Relaxed structures: Fm-3m TiN(100) on C2/m Ga2O3(100)

2 cells of TiN(100) on 1 of Ga2O3(100), with [011] along [010]; the film is strained by +1.6% and −3.0% in the plane and +0.4% along its normal. The learned potential PET-MAD placed the film on the substrate, for up to three pairs of terminations. DFT then relaxed up to 6 Å on each side of the interface, with the rest of the substrate held and the rest of the film rigid, and the same atoms of each slab alone.

The strained slab of Fm-3m TiN(100) alone (12 N and 12 Ti atoms), relaxed in r2SCAN+rVV10:
24
Lattice="3.0397 0 0 0 5.807 0 0 0 24" pbc="T T F"
N 1.522 1.448 6.661
N 1.522 4.351 6.661
Ti 0.002 2.899 6.839
Ti 0.002 5.803 6.839
N 0.002 2.9 8.816
N 0.002 5.803 8.817
Ti 1.522 1.448 8.854
Ti 1.522 4.351 8.853
Ti 0.002 2.899 10.907
Ti 0.002 5.802 10.908
N 1.522 1.447 10.97
N 1.522 4.351 10.97
N 0.003 2.899 13.046
N 0.003 5.803 13.046
Ti 1.521 1.449 13.076
Ti 1.521 4.352 13.076
N 1.523 1.447 15.181
Ti 0.001 2.899 15.161
N 1.523 4.351 15.181
Ti 0.001 5.802 15.161
Ti 1.523 1.447 17.168
Ti 1.523 4.35 17.168
N 0.005 2.9 17.356
N 0.005 5.804 17.356
